Relaxed structures from a DFT study of these cases:
- tetrakis(dimethylamido)zirconium adsorbed on a full inhibitor layer of acetic acid (bound by AcOH + OH* → C2H3O2* + H2O; 4.5 per nm²) on hydroxylated monoclinic ZrO2(-111), with 4.5 bridging OH per nm²
- the reaction [C2H3O2]* + Zr(NMe2)4 → NMe2* + [C2H3O2]Zr(NMe2)3* (Zr(NMe2)4 = tetrakis(dimethylamido)zirconium) at a full inhibitor layer of acetic acid (bound by AcOH + OH* → C2H3O2* + H2O; 4.5 per nm²) on hydroxylated monoclinic ZrO2(-111), with 4.5 bridging OH per nm²
- the reaction Zr(NMe2)4 → Zr(NMe2)3* + NMe2* (Zr(NMe2)4 = tetrakis(dimethylamido)zirconium) at a full inhibitor layer of acetic acid (bound by AcOH + OH* → C2H3O2* + H2O; 4.5 per nm²) on hydroxylated monoclinic ZrO2(-111), with 4.5 bridging OH per nm²
- tetrakis(dimethylamido)zirconium adsorbed on a full inhibitor layer of acetic acid (bound by AcOH + OH* → C2H3O2* + H2O; 4.5 per nm²), less one molecule per cell, on hydroxylated monoclinic ZrO2(-111), with 4.5 bridging OH per nm²
- the reaction O-H* + Zr(NMe2)4 → O-Zr(NMe2)3* + HNMe2 (Zr(NMe2)4 = tetrakis(dimethylamido)zirconium) at a full inhibitor layer of acetic acid (bound by AcOH + OH* → C2H3O2* + H2O; 4.5 per nm²), less one molecule per cell, on hydroxylated monoclinic ZrO2(-111), with 4.5 bridging OH per nm²
- the reaction Zr(NMe2)4 → Zr(NMe2)3* + NMe2* (Zr(NMe2)4 = tetrakis(dimethylamido)zirconium) at a full inhibitor layer of acetic acid (bound by AcOH + OH* → C2H3O2* + H2O; 4.5 per nm²), less one molecule per cell, on hydroxylated monoclinic ZrO2(-111), with 4.5 bridging OH per nm²
- the reaction [C2H3O2]* + Zr(NMe2)4 → NMe2* + [C2H3O2]Zr(NMe2)3* (Zr(NMe2)4 = tetrakis(dimethylamido)zirconium) at a full inhibitor layer of acetic acid (bound by AcOH + OH* → C2H3O2* + H2O; 4.5 per nm²), less one molecule per cell, on hydroxylated monoclinic ZrO2(-111), with 4.5 bridging OH per nm²

They can include metastable forms and reference structures, such as a clean host or a free molecule. Learned potentials proposed many of the starting structures, and made any amorphous part.

A slab (C20H48N4O84Zr37), relaxed in r2SCAN+rVV10 with the first 45 atoms held:
193
Lattice="11.9703 0 0 -4.9808 11.1149 0 0 0 32.5" pbc="T T F"
H 0.136 2.003 6.001
H 6.455 5.707 6.001
H 0.808 9.414 6
H 7.439 2.711 6.131
H 1.79 6.416 6.131
H -3.862 10.115 6.135
O -0.314 2.757 6.399
O 6.005 6.461 6.4
O 0.357 10.167 6.4
O 7.946 3.331 6.665
O 2.297 7.037 6.664
O -3.355 10.739 6.665
O 10.665 0.424 7.316
O 5.014 4.129 7.315
O -0.636 7.834 7.316
O 4.149 0.677 7.63
O 8.146 0.699 7.563
Zr 9.684 2.355 7.648
O -1.501 4.382 7.631
O 2.496 4.404 7.561
Zr 4.033 6.059 7.648
O -3.155 8.109 7.562
O 4.819 8.087 7.63
Zr -1.617 9.764 7.648
Zr 3.741 2.632 8.046
Zr -1.91 6.337 8.046
Zr 4.411 10.042 8.046
Zr 6.226 0.108 8.101
Zr 0.575 3.813 8.1
Zr 6.894 7.518 8.101
O 1.751 2.014 8.175
O 8.07 5.719 8.178
O 2.42 9.424 8.178
Zr 0.501 0.4 8.405
Zr 6.821 4.106 8.405
Zr 1.17 7.811 8.405
O 5.89 2.14 8.743
O 0.24 5.845 8.743
O 6.559 9.55 8.743
O -0.659 2.231 9.026
O 5.661 5.936 9.027
O 0.01 9.641 9.027
O 8.57 3.07 9.241
O 2.919 6.775 9.241
O -2.731 10.48 9.241
O 3.801 3.005 9.99
O -1.843 6.725 9.98
O 4.46 10.433 9.981
O 6.68 0.19 10.322
O 1.033 3.897 10.318
O 7.339 7.598 10.307
O 0.243 0.321 10.541
O 6.566 4.019 10.541
O 0.915 7.724 10.543
Zr 5.551 2.033 10.856
Zr -0.091 5.743 10.862
Zr 6.208 9.454 10.875
O -1.402 4.175 11.036
O 4.248 0.464 11.058
O 4.91 7.868 11.051
Zr -0.268 2.335 11.166
Zr 8.627 3.549 11.241
Zr 6.047 6.044 11.15
Zr 0.404 9.748 11.155
Zr 2.965 7.234 11.266
Zr -2.69 10.944 11.263
O 9.749 1.741 11.422
O 4.092 5.433 11.399
O -1.543 9.146 11.415
Zr 8.448 0.153 11.594
Zr 2.782 3.877 11.585
Zr -2.873 7.59 11.555
O 8.128 5.579 11.846
O 1.819 1.859 11.864
O 2.465 9.261 11.883
O 7.309 2.001 12.101
O 1.645 5.693 12.121
O -3.997 9.398 12.073
O -1.112 6.634 12.444
O 5.169 10.311 12.438
O 4.562 2.928 12.461
O -0.175 2.849 13.176
O 6.115 6.464 13.18
O 0.472 10.227 13.193
O 8.955 3.678 13.439
O 3.308 7.318 13.454
O -2.337 11.023 13.458
O -3.17 7.501 13.643
O 8.074 0.049 13.704
O 2.466 3.756 13.665
O 0.21 0.206 14.021
Zr 1.531 1.738 13.96
Zr 7.847 5.473 13.953
Zr 2.237 9.127 13.993
O 0.884 7.608 14.241
Zr 7.716 2.065 14.286
O 6.573 3.897 14.315
Zr 4.56 3.307 14.42
Zr 2.054 5.724 14.422
Zr -1.111 7.063 14.391
Zr -3.637 9.444 14.39
Zr 5.238 10.761 14.457
O 6.406 8.868 14.569
O 5.782 1.477 14.713
Zr -1.313 3.654 14.707
O 0.06 5.249 14.703
Zr 5.008 7.317 14.73
Zr -0.635 11.007 14.691
O 9.77 1.65 14.758
O 4.152 5.289 14.877
O -1.531 9.088 14.994
O 3.289 1.723 15.103
O -2.382 5.504 15.08
O 3.965 9.171 15.082
O 0.593 2.714 15.735
O 6.903 6.384 15.725
O 1.148 10.005 15.741
O 2.489 6.98 16.213
O 1.981 4.365 16.339
O -3.71 10.57 16.301
O 7.985 2.631 16.404
O 8.309 7.994 16.375
O 6.038 10.824 16.541
C 1.304 3.368 16.615
C 7.631 6.997 16.625
O 10.048 3.395 16.811
H 4.985 2.287 16.93
O 4.586 7.173 16.911
C 1.129 10.47 16.934
C -4.765 10.707 17.002
C 3.365 6.96 17.136
C 8.948 2.9 17.181
H 3.123 9.771 17.271
O 0.108 11.099 17.309
H 5.935 3.657 17.533
H 4.169 3.705 17.648
C 5.045 3.035 17.723
H -1.554 9.301 17.715
C 2.312 10.26 17.809
H 8.131 5.424 17.922
H -0.333 8.029 17.871
C 1.293 2.832 18.004
C 7.605 6.38 17.985
H 2.036 2.029 18.06
H 7.626 0.12 18.171
H 0.316 2.413 18.238
H 6.571 6.17 18.262
C -1.054 8.656 18.437
C 2.932 6.666 18.535
C -4.597 10.643 18.488
C 8.772 2.608 18.642
H 1.861 6.815 18.648
H 1.572 3.604 18.716
H 3.158 5.613 18.723
H 8.094 7.015 18.719
H 7.413 9.58 18.748
H 1.991 9.666 18.672
H -1.813 7.961 18.831
H -3.652 11.082 18.808
H 9.351 1.708 18.872
H 7.723 2.436 18.883
N 5.103 2.376 19.01
H 6.529 11.093 19.006
H 9.187 3.417 19.244
H 3.495 7.262 19.251
N -0.429 9.398 19.509
Zr 4.702 0.391 19.728
H 6.272 3.928 19.873
C 5.32 3.389 20.029
H 4.53 4.161 20.021
H 0.661 7.713 20.212
H 7.64 0.468 20.279
H 2.877 2.753 20.603
C -0.033 8.492 20.569
N 2.873 0.652 20.664
H 1.277 2.027 20.844
H -2.514 9.726 20.948
H 5.345 2.952 21.03
H -0.899 7.955 20.994
C 2.348 1.933 21.087
H -3.923 10.792 21.145
C 7.314 0.496 21.322
C -2.84 10.698 21.317
N 5.875 0.445 21.422
H 0.459 9.031 21.381
H 7.724 1.42 21.763
H 2.812 10.763 21.838
H 2.437 2.067 22.177
H -2.698 10.72 22.41
C 5.452 0.475 22.802
H 4.364 0.451 22.873
H 5.807 1.384 23.314
H 0.868 10.732 23.369

A slab (C20H48N4O84Zr37), relaxed in r2SCAN+rVV10 with the first 45 atoms held:
193
Lattice="11.9703 0 0 -4.9808 11.1149 0 0 0 32.5" pbc="T T F"
H 0.136 2.003 6.001
H 6.455 5.707 6.001
H 0.808 9.414 6
H 7.439 2.711 6.131
H 1.79 6.416 6.131
H -3.862 10.115 6.135
O -0.314 2.757 6.399
O 6.005 6.461 6.4
O 0.357 10.167 6.4
O 7.946 3.331 6.665
O 2.297 7.037 6.664
O -3.355 10.739 6.665
O 10.665 0.424 7.316
O 5.014 4.129 7.315
O -0.636 7.834 7.316
O 4.149 0.677 7.63
O 8.146 0.699 7.563
Zr 9.684 2.355 7.648
O -1.501 4.382 7.631
O 2.496 4.404 7.561
Zr 4.033 6.059 7.648
O -3.155 8.109 7.562
O 4.819 8.087 7.63
Zr -1.617 9.764 7.648
Zr 3.741 2.632 8.046
Zr -1.91 6.337 8.046
Zr 4.411 10.042 8.046
Zr 6.226 0.108 8.101
Zr 0.575 3.813 8.1
Zr 6.894 7.518 8.101
O 1.751 2.014 8.175
O 8.07 5.719 8.178
O 2.42 9.424 8.178
Zr 0.501 0.4 8.405
Zr 6.821 4.106 8.405
Zr 1.17 7.811 8.405
O 5.89 2.14 8.743
O 0.24 5.845 8.743
O 6.559 9.55 8.743
O -0.659 2.231 9.026
O 5.661 5.936 9.027
O 0.01 9.641 9.027
O 8.57 3.07 9.241
O 2.919 6.775 9.241
O -2.731 10.48 9.241
O 3.801 3.005 9.99
O -1.842 6.725 9.98
O 4.46 10.432 9.982
O 6.681 0.19 10.323
O 1.032 3.897 10.318
O 7.338 7.598 10.307
O 0.243 0.321 10.542
O 6.565 4.018 10.542
O 0.915 7.724 10.543
Zr 5.55 2.033 10.856
Zr -0.09 5.742 10.862
Zr 6.207 9.454 10.874
O -1.403 4.174 11.035
O 4.248 0.464 11.058
Zr 6.047 6.044 11.15
O 4.91 7.868 11.053
Zr -0.269 2.335 11.164
Zr 8.626 3.547 11.241
Zr 0.404 9.748 11.154
Zr 2.965 7.233 11.266
Zr -2.691 10.944 11.261
O 9.747 1.741 11.421
O 4.092 5.433 11.397
O -1.543 9.146 11.415
Zr 8.448 0.153 11.597
Zr 2.781 3.878 11.586
Zr -2.873 7.59 11.553
O 8.128 5.578 11.845
O 1.818 1.861 11.862
O 2.467 9.26 11.885
O 7.308 2 12.104
O 1.645 5.694 12.12
O -3.998 9.398 12.072
O -1.111 6.633 12.443
O 5.169 10.312 12.439
O 4.563 2.931 12.462
O -0.178 2.849 13.174
O 6.114 6.46 13.18
O 0.476 10.228 13.192
O 8.954 3.676 13.44
O 3.309 7.314 13.458
O -2.34 11.023 13.454
O -3.173 7.498 13.64
O 8.074 0.048 13.708
O 2.465 3.759 13.666
O 0.208 0.206 14.017
Zr 1.527 1.74 13.956
Zr 7.848 5.473 13.951
Zr 2.24 9.126 13.994
O 0.886 7.608 14.243
Zr 7.713 2.065 14.293
O 6.576 3.896 14.32
Zr 4.562 3.307 14.421
Zr 2.056 5.724 14.429
Zr -1.109 7.062 14.388
Zr -3.638 9.443 14.382
Zr 5.241 10.758 14.457
O 6.405 8.867 14.566
O 5.78 1.48 14.716
Zr -1.315 3.655 14.707
O 0.061 5.248 14.704
Zr 5.009 7.315 14.731
Zr -0.638 11.006 14.684
O 9.767 1.648 14.765
O 4.151 5.287 14.884
O -1.533 9.087 14.975
O 3.286 1.722 15.089
O -2.381 5.505 15.077
O 3.968 9.169 15.082
O 0.587 2.711 15.731
O 6.903 6.383 15.722
O 1.156 10.003 15.744
O 2.484 6.981 16.225
O -3.696 10.575 16.292
O 7.978 2.595 16.435
O 1.971 4.358 16.353
O 8.305 7.996 16.369
C 1.277 3.372 16.623
C 7.641 6.991 16.618
O 6.054 10.827 16.55
O 10.034 3.393 16.803
O 4.585 7.17 16.916
C 1.129 10.566 16.89
C -4.745 10.711 17.002
H 4.294 2.315 17.058
C 3.361 6.99 17.147
H 3.224 10.808 17.111
O 5.046 0.02 17.241
C 8.968 2.837 17.187
H 5.666 3.448 17.251
H -1.255 9.163 17.39
C 2.362 10.531 17.722
C 4.785 3.001 17.751
H 4.086 3.83 17.949
H 8.295 5.464 17.895
H -0.211 7.804 17.856
C 1.208 2.855 18.019
C 7.655 6.349 17.967
H 1.928 2.036 18.114
H 2.533 9.509 18.06
H 0.213 2.462 18.221
H 6.649 6.017 18.223
C -0.944 8.548 18.23
H -1.828 7.972 18.541
C -4.563 10.642 18.489
H 7.276 0.088 18.576
C 8.888 2.429 18.629
H 2.617 5.725 18.644
C 2.901 6.777 18.555
H 9.486 1.519 18.74
H 1.477 3.629 18.733
H 8.062 7.018 18.721
H 2.004 7.365 18.752
H 7.378 9.58 18.753
H -3.59 11.024 18.797
H 7.862 2.224 18.927
H 11.579 0.03 19.016
N 5.147 2.313 18.97
H 9.338 3.193 19.263
H 3.686 7.006 19.272
N -0.428 9.334 19.331
H 6.512 3.846 19.514
Zr 4.795 0.318 19.651
C 5.646 3.293 19.916
H 4.886 4.057 20.158
H 0.433 7.654 20.317
H 2.37 9.819 20.409
H 3.063 2.818 20.483
C -0.29 8.468 20.491
N 3.021 0.727 20.652
H -1.243 7.974 20.744
H 1.457 2.137 20.823
H 5.961 2.828 20.851
C 2.536 2.036 21.03
H -2.423 9.825 21.028
N 6.12 0.192 21.241
H -3.783 10.939 21.229
C 2.308 10.457 21.293
H 0.038 9.024 21.371
C -2.698 10.821 21.372
H 3.243 11.036 21.363
H 2.664 2.223 22.109
H 2.28 9.79 22.169
C 5.925 0.869 22.505
H 5.017 1.475 22.488
H -2.514 10.876 22.457
H 6.768 1.533 22.755
H 5.83 0.149 23.333

A slab (C20H48N4O84Zr37), relaxed in r2SCAN+rVV10 with the first 45 atoms held:
193
Lattice="11.9703 0 0 -4.9808 11.1149 0 0 0 32.5" pbc="T T F"
H 0.136 2.003 6.001
H 6.455 5.707 6.001
H 0.808 9.414 6
H 7.439 2.711 6.131
H 1.79 6.416 6.131
H -3.862 10.115 6.135
O -0.314 2.757 6.399
O 6.005 6.461 6.4
O 0.357 10.167 6.4
O 7.946 3.331 6.665
O 2.297 7.037 6.664
O -3.355 10.739 6.665
O 10.665 0.424 7.316
O 5.014 4.129 7.315
O -0.636 7.834 7.316
O 4.149 0.677 7.63
O 8.146 0.699 7.563
Zr 9.684 2.355 7.648
O -1.501 4.382 7.631
O 2.496 4.404 7.561
Zr 4.033 6.059 7.648
O -3.155 8.109 7.562
O 4.819 8.087 7.63
Zr -1.617 9.764 7.648
Zr 3.741 2.632 8.046
Zr -1.91 6.337 8.046
Zr 4.411 10.042 8.046
Zr 6.226 0.108 8.101
Zr 0.575 3.813 8.1
Zr 6.894 7.518 8.101
O 1.751 2.014 8.175
O 8.07 5.719 8.178
O 2.42 9.424 8.178
Zr 0.501 0.4 8.405
Zr 6.821 4.106 8.405
Zr 1.17 7.811 8.405
O 5.89 2.14 8.743
O 0.24 5.845 8.743
O 6.559 9.55 8.743
O -0.659 2.231 9.026
O 5.661 5.936 9.027
O 0.01 9.641 9.027
O 8.57 3.07 9.241
O 2.919 6.775 9.241
O -2.731 10.48 9.241
O 3.799 3.003 9.988
O -1.844 6.725 9.983
O 4.461 10.429 9.981
O 6.68 0.188 10.322
O 1.029 3.897 10.316
O 7.341 7.598 10.31
O 0.243 0.32 10.542
O 6.565 4.018 10.54
O 0.915 7.725 10.544
Zr 5.551 2.031 10.851
Zr -0.094 5.746 10.865
Zr 6.21 9.453 10.875
O -1.402 4.174 11.038
O 4.249 0.464 11.069
Zr 6.048 6.043 11.147
O 4.912 7.867 11.057
Zr -0.272 2.334 11.162
Zr 8.627 3.546 11.24
Zr 0.406 9.746 11.164
Zr 2.964 7.235 11.267
Zr -2.69 10.94 11.263
O 9.747 1.74 11.419
O 4.09 5.433 11.395
O -1.545 9.146 11.414
Zr 8.448 0.149 11.593
Zr 2.776 3.882 11.577
Zr -2.871 7.59 11.563
O 8.131 5.574 11.844
O 1.814 1.859 11.861
O 2.472 9.256 11.886
O 7.307 2 12.1
O 1.64 5.696 12.119
O -3.996 9.399 12.079
O 4.559 2.936 12.446
O 5.175 10.317 12.435
O -1.107 6.636 12.454
O -0.182 2.844 13.18
O 6.117 6.453 13.177
O 0.481 10.202 13.197
O 8.958 3.672 13.441
O 3.298 7.308 13.461
O -2.35 11.028 13.47
O -3.179 7.492 13.65
O 8.073 0.047 13.7
O 2.46 3.763 13.657
Zr 7.852 5.466 13.947
Zr 1.526 1.737 13.952
Zr 2.227 9.126 14.002
O 0.208 0.206 14.053
Zr 7.71 2.059 14.285
O 6.578 3.894 14.322
O 0.891 7.594 14.28
Zr 4.558 3.309 14.395
Zr 2.058 5.72 14.433
Zr -1.11 7.059 14.408
Zr -3.641 9.443 14.402
Zr 5.224 10.754 14.455
O 6.403 8.864 14.557
O 5.771 1.484 14.693
Zr -1.311 3.645 14.716
O 0.067 5.236 14.726
Zr 5.011 7.315 14.718
Zr -0.64 11.018 14.699
O 9.759 1.648 14.766
O 4.157 5.286 14.878
O -1.536 9.075 14.972
O 3.282 1.752 15.096
O -2.381 5.49 15.085
O 3.968 9.16 15.068
O 6.912 6.374 15.729
O 0.596 2.704 15.751
O 1.224 9.992 15.776
O 2.038 4.319 16.345
O 2.508 6.951 16.263
O 7.922 2.556 16.446
O 8.297 8.011 16.359
O -3.765 10.551 16.358
O 5.977 10.803 16.55
C 1.408 3.284 16.593
C 7.667 6.982 16.605
O 9.987 3.345 16.809
O 4.624 7.19 16.901
C 0.816 10.416 16.911
C 7.136 10.685 17.027
O -0.296 10.994 16.962
H -1.469 6.954 17.124
H 0.226 7.525 17.12
C 8.914 2.803 17.19
C 3.405 7.006 17.16
H 2.129 1.665 17.701
C -0.708 7.503 17.707
H 8.341 5.402 17.81
H -1.078 8.526 17.798
C 1.582 2.591 17.903
C 7.765 6.323 17.943
H 2.629 9.802 17.855
C 1.665 10.23 18.122
H 0.701 5.33 18.215
H 0.605 2.327 18.308
H 6.767 6.049 18.286
H -1.005 4.906 18.353
C -4.722 10.621 18.526
H 6.78 0.084 18.604
C 8.814 2.409 18.638
H 2.144 3.205 18.601
C 3.004 6.838 18.593
H 9.101 1.355 18.705
H 8.28 6.959 18.662
C -0.192 5.464 18.839
H 3.052 5.768 18.818
H 1.978 7.163 18.762
H 1.139 9.582 18.831
H 7.222 9.56 18.795
H -3.776 11.027 18.867
H 11.39 0.004 19.007
H 7.789 2.507 18.994
N -0.517 6.871 18.996
H 9.499 2.993 19.25
H 3.701 7.357 19.249
H -1.116 10.897 19.315
H -2.227 9.567 19.616
H 0.012 5 19.812
C -1.58 10.305 20.116
H 7.958 5.538 20.591
H -2.243 10.964 20.697
Zr -0.913 7.613 20.893
H 5.81 0.067 20.963
H 9.634 5.131 20.981
H 7.16 7.851 21.036
N -0.611 9.635 20.96
H 1.86 7.582 21.174
C 8.771 5.724 21.31
N -2.855 7.127 21.402
H 2.228 5.912 21.622
C 0.259 10.547 21.658
C 7.984 7.944 21.765
H -3.701 8.997 21.815
C 1.715 6.827 21.959
N 0.306 6.611 22.206
H 4.674 0.106 22.319
H 8.448 5.318 22.281
H 0.972 9.995 22.276
H 7.575 7.662 22.747
H 2.24 7.191 22.855
H 0.486 4.646 22.968
C 0.063 5.629 23.231
H -1.01 5.503 23.389
H 0.511 5.924 24.192

A slab (C12H24O84Zr36), relaxed in r2SCAN+rVV10 with the first 45 atoms held:
156
Lattice="11.9703 0 0 -4.9808 11.1149 0 0 0 27.5" pbc="T T F"
H 0.136 2.003 6.001
H 6.455 5.707 6.001
H 0.808 9.414 6
H 7.439 2.711 6.131
H 1.79 6.416 6.131
H -3.862 10.115 6.135
O -0.314 2.757 6.399
O 6.005 6.461 6.4
O 0.357 10.167 6.4
O 7.946 3.331 6.665
O 2.297 7.037 6.664
O -3.355 10.739 6.665
O 10.665 0.424 7.316
O 5.014 4.129 7.315
O -0.636 7.834 7.316
O 4.149 0.677 7.63
O 8.146 0.699 7.563
Zr 9.684 2.355 7.648
O -1.501 4.382 7.631
O 2.496 4.404 7.561
Zr 4.033 6.059 7.648
O -3.155 8.109 7.562
O 4.819 8.087 7.63
Zr -1.617 9.764 7.647
Zr 3.741 2.632 8.046
Zr -1.91 6.337 8.046
Zr 4.411 10.042 8.046
Zr 6.226 0.108 8.101
Zr 0.575 3.813 8.1
Zr 6.894 7.518 8.101
O 1.751 2.014 8.175
O 8.07 5.719 8.178
O 2.42 9.424 8.178
Zr 0.501 0.4 8.405
Zr 6.821 4.106 8.405
Zr 1.17 7.811 8.405
O 5.89 2.14 8.743
O 0.24 5.845 8.743
O 6.559 9.55 8.743
O -0.659 2.231 9.026
O 5.661 5.936 9.027
O 0.01 9.641 9.027
O 8.57 3.07 9.241
O 2.919 6.775 9.241
O -2.731 10.48 9.241
O 3.8 3.004 9.987
O -1.843 6.726 9.979
O 4.461 10.431 9.983
O 6.681 0.189 10.324
O 1.03 3.897 10.315
O 7.339 7.599 10.308
O 0.243 0.321 10.542
O 6.565 4.017 10.541
O 0.916 7.726 10.544
Zr 5.553 2.031 10.852
Zr -0.09 5.744 10.859
Zr 6.207 9.456 10.876
O -1.403 4.174 11.035
O 4.249 0.464 11.064
Zr 6.046 6.044 11.149
O 4.911 7.868 11.054
Zr -0.272 2.334 11.164
Zr 8.627 3.546 11.241
Zr 0.406 9.748 11.166
Zr 2.964 7.237 11.268
Zr -2.689 10.943 11.263
O 9.748 1.74 11.421
O 4.091 5.434 11.398
O -1.544 9.147 11.417
Zr 8.449 0.149 11.598
Zr 2.777 3.881 11.576
Zr -2.874 7.59 11.553
O 8.128 5.575 11.843
O 1.815 1.86 11.861
O 2.473 9.259 11.887
O 7.308 2 12.103
O 1.642 5.696 12.117
O -3.996 9.4 12.076
O 4.557 2.931 12.447
O -1.113 6.632 12.439
O 5.174 10.315 12.442
O -0.182 2.846 13.18
O 6.115 6.461 13.18
O 0.486 10.217 13.197
O 8.96 3.673 13.441
O 3.305 7.314 13.462
O -2.344 11.03 13.469
O -3.179 7.491 13.638
O 8.078 0.051 13.707
O 2.46 3.765 13.657
Zr 7.851 5.469 13.947
O 0.208 0.207 14.038
Zr 1.528 1.739 13.954
Zr 2.231 9.13 14.004
Zr 7.713 2.064 14.289
O 6.573 3.899 14.305
O 0.888 7.598 14.251
Zr 4.558 3.312 14.395
Zr 2.055 5.724 14.423
Zr -1.112 7.06 14.382
Zr -3.631 9.44 14.386
Zr 5.236 10.757 14.465
O 6.411 8.866 14.574
O 5.776 1.491 14.709
Zr -1.31 3.65 14.717
O 0.064 5.243 14.713
Zr 5.013 7.319 14.729
Zr -0.637 11.019 14.705
O 9.764 1.65 14.781
O 4.15 5.289 14.884
O -1.529 9.068 14.959
O 3.285 1.754 15.097
O -2.379 5.498 15.083
O 3.975 9.164 15.077
O 0.597 2.711 15.742
O 6.91 6.376 15.729
O 1.214 9.984 15.769
O 2.479 6.966 16.245
O -3.722 10.547 16.316
O 7.956 2.638 16.424
O 2.01 4.341 16.358
O 8.33 7.979 16.371
C 1.378 3.308 16.602
C 7.673 6.967 16.612
O 6.027 10.808 16.568
O 10.033 3.37 16.831
O 4.587 7.164 16.917
C 0.812 10.396 16.913
C -4.774 10.672 17.017
O -0.29 10.984 16.978
C 8.95 2.83 17.184
C 3.368 6.954 17.15
H 2.069 1.711 17.765
H 8.383 5.417 17.825
H 2.706 10.019 17.816
C 1.506 2.635 17.927
C 7.742 6.295 17.947
C 1.666 10.154 18.112
H 6.75 5.956 18.241
H 0.515 2.366 18.293
C -4.616 10.569 18.51
H 9.129 1.307 18.618
C 8.834 2.361 18.607
H 2.031 3.265 18.64
C 2.957 6.673 18.565
H 1.32 9.238 18.599
H 1.875 6.618 18.658
H 8.182 6.954 18.693
H 3.388 5.71 18.848
H 7.053 9.553 18.781
H -3.58 10.715 18.807
H 1.556 10.974 18.819
H 11.67 0.144 19.027
H 7.805 2.431 18.955
H 3.371 7.427 19.236
H 9.508 2.914 19.259

A slab (C12H24O84Zr36), relaxed in r2SCAN+rVV10 with the first 45 atoms held:
156
Lattice="11.9703 0 0 -4.9808 11.1149 0 0 0 27.5" pbc="T T F"
H 0.136 2.003 6.001
H 6.455 5.707 6.001
H 0.808 9.414 6
H 7.439 2.711 6.131
H 1.79 6.416 6.131
H -3.862 10.115 6.135
O -0.314 2.757 6.399
O 6.005 6.461 6.4
O 0.357 10.167 6.4
O 7.946 3.331 6.665
O 2.297 7.037 6.664
O -3.355 10.739 6.665
O 10.665 0.424 7.316
O 5.014 4.129 7.315
O -0.636 7.834 7.316
O 4.149 0.677 7.63
O 8.146 0.699 7.563
Zr 9.684 2.355 7.648
O -1.501 4.382 7.631
O 2.496 4.404 7.561
Zr 4.033 6.059 7.648
O -3.155 8.109 7.562
O 4.819 8.087 7.63
Zr -1.617 9.764 7.647
Zr 3.741 2.632 8.046
Zr -1.91 6.337 8.046
Zr 4.411 10.042 8.046
Zr 6.226 0.108 8.101
Zr 0.575 3.813 8.1
Zr 6.894 7.518 8.101
O 1.751 2.014 8.175
O 8.07 5.719 8.178
O 2.42 9.424 8.178
Zr 0.501 0.4 8.405
Zr 6.821 4.106 8.405
Zr 1.17 7.811 8.405
O 5.89 2.14 8.743
O 0.24 5.845 8.743
O 6.559 9.55 8.743
O -0.659 2.231 9.026
O 5.661 5.936 9.027
O 0.01 9.641 9.027
O 8.57 3.07 9.241
O 2.919 6.775 9.241
O -2.731 10.48 9.241
O 3.801 3.005 9.987
O -1.843 6.726 9.979
O 4.461 10.431 9.983
O 6.682 0.189 10.324
O 1.031 3.896 10.316
O 7.339 7.599 10.309
O 0.243 0.321 10.542
O 6.565 4.018 10.541
O 0.916 7.726 10.545
Zr 5.554 2.031 10.852
Zr -0.09 5.744 10.859
Zr 6.208 9.456 10.876
O -1.403 4.174 11.034
O 4.249 0.465 11.062
Zr 6.047 6.044 11.15
O 4.911 7.868 11.052
Zr -0.272 2.334 11.164
Zr 8.627 3.547 11.241
Zr 0.407 9.748 11.165
Zr 2.965 7.238 11.268
Zr -2.688 10.945 11.263
O 9.748 1.74 11.423
O 4.092 5.434 11.4
O -1.544 9.147 11.419
Zr 8.449 0.149 11.598
Zr 2.778 3.88 11.575
Zr -2.874 7.59 11.552
O 8.127 5.576 11.844
O 1.815 1.861 11.862
O 2.473 9.259 11.887
O 7.308 2 12.104
O 1.642 5.696 12.117
O -3.996 9.4 12.076
O 4.557 2.93 12.447
O -1.115 6.63 12.439
O 5.175 10.313 12.443
O -0.181 2.849 13.18
O 6.115 6.464 13.181
O 0.488 10.221 13.195
O 8.959 3.674 13.441
O 3.307 7.315 13.461
O -2.344 11.032 13.468
O -3.179 7.491 13.638
O 8.08 0.051 13.707
O 2.461 3.766 13.656
Zr 7.852 5.471 13.949
O 0.209 0.208 14.037
Zr 1.529 1.741 13.955
Zr 2.232 9.13 14.004
O 0.887 7.599 14.242
Zr 7.712 2.065 14.288
O 6.573 3.901 14.307
Zr 4.558 3.314 14.396
Zr 2.054 5.724 14.418
Zr -1.112 7.06 14.382
Zr -3.629 9.44 14.383
Zr 5.238 10.758 14.465
O 6.414 8.867 14.579
O 5.778 1.492 14.711
Zr -1.31 3.651 14.716
O 0.065 5.244 14.714
Zr 5.012 7.32 14.73
Zr -0.636 11.022 14.703
O 9.765 1.649 14.778
O 4.149 5.29 14.886
O -1.527 9.069 14.957
O 3.287 1.755 15.096
O -2.378 5.497 15.081
O 3.976 9.164 15.076
O 0.598 2.71 15.741
O 6.907 6.378 15.732
O 1.215 9.982 15.768
O 2.473 6.97 16.237
O -3.722 10.541 16.315
O 7.962 2.638 16.424
O 2.005 4.342 16.364
O 8.341 7.97 16.372
C 1.368 3.312 16.608
C 7.667 6.972 16.617
O 6.029 10.811 16.57
O 10.041 3.364 16.83
O 4.577 7.166 16.922
C 0.804 10.377 16.915
C -4.772 10.67 17.017
O -0.293 10.973 16.978
C 3.357 6.948 17.146
C 8.961 2.819 17.182
H 2.079 1.747 17.801
H 2.686 9.986 17.832
C 1.475 2.648 17.941
H 7.968 5.295 17.868
C 7.668 6.339 17.973
C 1.641 10.097 18.118
H 0.484 2.344 18.275
H 6.644 6.348 18.352
C -4.61 10.565 18.51
H 9.186 1.278 18.586
C 8.857 2.322 18.596
C 2.941 6.635 18.553
H 8.34 6.862 18.649
H 1.3 9.155 18.554
H 1.954 3.299 18.667
H 1.859 6.653 18.656
H 3.297 5.628 18.778
H 7.128 9.528 18.769
H -3.587 10.769 18.812
H 7.826 2.352 18.943
H 1.51 10.882 18.86
H 11.633 0.092 19.032
H 9.512 2.883 19.258
H 3.417 7.321 19.254
